Relaxed structures: Mo0.25W0.75Se2 on HfSSe

In the stack, the two sheets are strained by up to about 3% to share a cell.

The stack (Hf13Mo4S13Se45W12), relaxed in r2SCAN+rVV10:
87
Lattice="13.263 0 0 6.6315 11.4861 0 0 0 23.8482" pbc="T T F"
S 7.653 0.295 6.996
S 4.081 1.179 6.996
S 13.772 2.061 6.996
S 10.202 2.945 6.996
S 6.632 3.829 6.997
S 3.06 4.711 6.995
S 12.753 5.596 6.996
S 9.181 6.48 6.995
S 5.611 7.363 6.996
S 15.303 8.246 6.996
S 11.732 9.13 6.996
S 8.161 10.015 6.996
S 17.856 10.897 6.996
Hf 0 0 8.388
Hf 9.692 0.884 8.387
Hf 6.121 1.767 8.386
Hf 2.55 2.651 8.387
Hf 12.243 3.534 8.387
Hf 8.672 4.418 8.386
Hf 5.101 5.302 8.386
Hf 14.794 6.185 8.386
Hf 11.223 7.068 8.386
Hf 7.652 7.952 8.387
Hf 17.344 8.836 8.387
Hf 13.773 9.719 8.386
Hf 10.202 10.602 8.387
Se 2.041 0.591 9.999
Se 11.733 1.472 10
Se 8.164 2.357 9.999
Se 4.592 3.24 10
Se 14.282 4.122 9.998
Se 10.71 5.008 9.998
Se 7.141 5.89 10.001
Se 16.833 6.77 9.997
Se 13.261 7.657 9.991
Se 9.69 8.544 9.995
Se 6.122 9.424 10
Se 15.816 10.306 9.993
Se 12.245 11.194 9.993
Se 3.625 2.083 13.522
Se 6.938 2.085 13.52
Se 10.256 2.086 13.521
Se 13.574 2.086 13.517
Se 5.285 4.955 13.517
Se 8.599 4.954 13.517
Se 11.919 4.955 13.52
Se 15.233 4.958 13.52
Se 6.942 7.827 13.521
Se 10.259 7.825 13.523
Se 13.575 7.829 13.531
Se 16.889 7.832 13.522
Se 8.601 10.695 13.519
Se 11.913 10.696 13.526
Se 15.229 10.7 13.525
Se 18.545 10.7 13.518
Mo 0.31 0.17 15.181
W 3.625 0.163 15.183
Mo 6.94 0.17 15.185
W 10.257 0.164 15.182
W 1.962 3.045 15.181
W 5.289 3.045 15.182
W 8.593 3.045 15.182
W 11.922 3.044 15.181
Mo 3.626 5.914 15.183
W 6.942 5.906 15.181
Mo 10.258 5.912 15.183
W 13.574 5.906 15.184
W 5.279 8.789 15.182
W 8.606 8.787 15.182
W 11.91 8.787 15.185
W 15.238 8.789 15.185
Se 3.626 2.084 16.841
Se 6.942 2.085 16.845
Se 10.258 2.085 16.841
Se 13.573 2.085 16.845
Se 5.284 4.955 16.844
Se 8.598 4.955 16.845
Se 11.916 4.955 16.845
Se 15.23 4.955 16.845
Se 6.942 7.828 16.841
Se 10.258 7.828 16.845
Se 13.574 7.827 16.842
Se 16.889 7.828 16.845
Se 8.6 10.698 16.845
Se 11.914 10.698 16.846
Se 15.232 10.698 16.845
Se 18.545 10.698 16.845
